Relaxed surfaces of BaInGeF (P4/nmm)

Miller indices refer to the conventional cell with roughly a = 4.5 Å, c = 9.7 Å. A slab's termination, or an adsorbate's site, needn't be the most stable one. Unless it was free, the lattice is the bulk crystal's, which may come from another functional.

A (102) slab (8 Ba, 8 F, 8 Ge and 8 In atoms), relaxed in r2SCAN+rVV10:
32
Lattice="4.4523 0 0 0 13.0585 0 0 0 27.1982" pbc="T T F"
In 1.113 10.741 7.92
F 1.113 4.068 7.991
Ge 1.113 7.994 8.194
Ba 1.113 1.6 8.693
Ba 3.339 5.268 8.841
Ge 3.339 11.978 8.846
F 3.339 2.672 9.49
In 3.339 9.198 9.47
In 1.113 7.764 11.099
F 1.113 1.198 11.192
Ge 1.113 4.982 11.568
Ba 1.113 11.668 11.826
Ba 3.339 2.295 12.19
Ge 3.339 8.994 12.334
In 3.339 6.223 12.779
F 3.339 12.754 12.755
In 1.113 4.714 14.419
F 1.113 11.242 14.443
Ge 1.113 1.943 14.864
Ba 1.113 8.642 15.008
Ba 3.339 12.328 15.372
Ge 3.339 5.955 15.63
F 3.339 9.738 16.006
In 3.339 3.172 16.099
In 1.113 1.739 17.729
F 1.113 8.265 17.708
Ba 1.113 5.668 18.358
Ge 1.113 12.018 18.352
Ba 3.339 9.337 18.505
Ge 3.339 2.943 19.005
F 3.339 6.869 19.207
In 3.339 0.196 19.278

A (101) slab (6 Ba, 6 F, 6 Ge and 6 In atoms), relaxed in r2SCAN+rVV10:
24
Lattice="4.4523 0 0 0 10.5383 0 0 0 27.3592" pbc="T T F"
Ge 1.113 6.779 7.928
In 3.339 8.144 8.613
F 1.113 2.874 8.767
Ba 3.339 4.189 9.214
Ba 1.113 0.638 10.077
F 3.339 1.915 10.559
In 1.113 7.265 10.665
Ge 3.339 8.872 11.398
Ge 1.113 4.739 11.96
F 1.113 1.037 12.629
In 3.339 6.317 12.654
Ba 3.339 2.322 13.265
Ba 1.113 9.35 14.094
F 3.339 0.096 14.73
In 1.113 5.354 14.705
Ge 3.339 6.933 15.4
Ge 1.113 2.799 15.961
In 3.339 4.406 16.694
F 1.113 9.756 16.8
Ba 3.339 0.495 17.283
Ba 1.113 7.483 18.145
F 3.339 8.797 18.592
In 1.113 3.528 18.747
Ge 3.339 4.892 19.432

A (001) slab (8 Ba, 8 F, 8 Ge and 8 In atoms), relaxed in r2SCAN+rVV10 with the first 18 atoms held:
32
Lattice="6.2965 0 0 0 6.2965 0 0 0 34.9031" pbc="T T F"
Ge 4.722 0 12.366
Ge 1.574 3.148 12.366
In 0 1.574 14.106
In 3.148 1.574 14.106
In 0 4.722 14.106
In 3.148 4.722 14.106
Ge 1.574 0 15.847
Ge 4.722 3.148 15.847
Ba 4.722 0 17.452
Ba 1.574 3.148 17.452
F 0 1.574 18.882
F 3.148 1.574 18.882
F 0 4.722 18.882
F 3.148 4.722 18.882
Ba 1.574 0 20.312
Ba 4.722 3.148 20.312
Ge 4.722 0 21.917
Ge 1.574 3.148 21.917
Ba 4.722 0 8.116
F 3.224 1.499 9.282
F 6.221 1.499 9.282
F 3.224 4.798 9.282
F 6.221 4.798 9.282
Ba 1.574 0 10.699
Ba 4.722 3.148 10.699
In 3.174 1.548 23.646
In 6.271 1.548 23.646
In 3.174 4.748 23.646
In 6.271 4.748 23.646
Ge 1.574 0 25.4
Ge 4.722 3.148 25.4
Ba 1.574 3.148 26.419

A (100) slab (6 Ba, 6 F, 6 Ge and 6 In atoms), relaxed in r2SCAN+rVV10:
24
Lattice="4.4523 0 0 0 9.5516 0 0 0 26.9308" pbc="T T F"
Ge 3.339 8.008 7.786
In 1.113 9.527 7.892
F 1.113 4.496 7.981
Ba 3.339 3.283 8.056
Ba 1.113 6.199 10.031
Ge 1.113 1.748 10.149
F 3.339 4.808 10.097
In 3.339 9.523 10.131
F 1.113 4.813 12.313
Ba 3.339 3.374 12.362
Ge 3.339 7.804 12.376
In 1.113 9.521 12.352
In 3.339 0.031 14.578
Ge 1.113 1.747 14.555
F 3.339 4.738 14.618
Ba 1.113 6.177 14.569
In 1.113 0.029 16.8
F 1.113 4.743 16.834
Ge 3.339 7.803 16.781
Ba 3.339 3.352 16.9
F 3.339 5.056 18.95
Ba 1.113 6.269 18.875
In 3.339 0.024 19.039
Ge 1.113 1.544 19.144
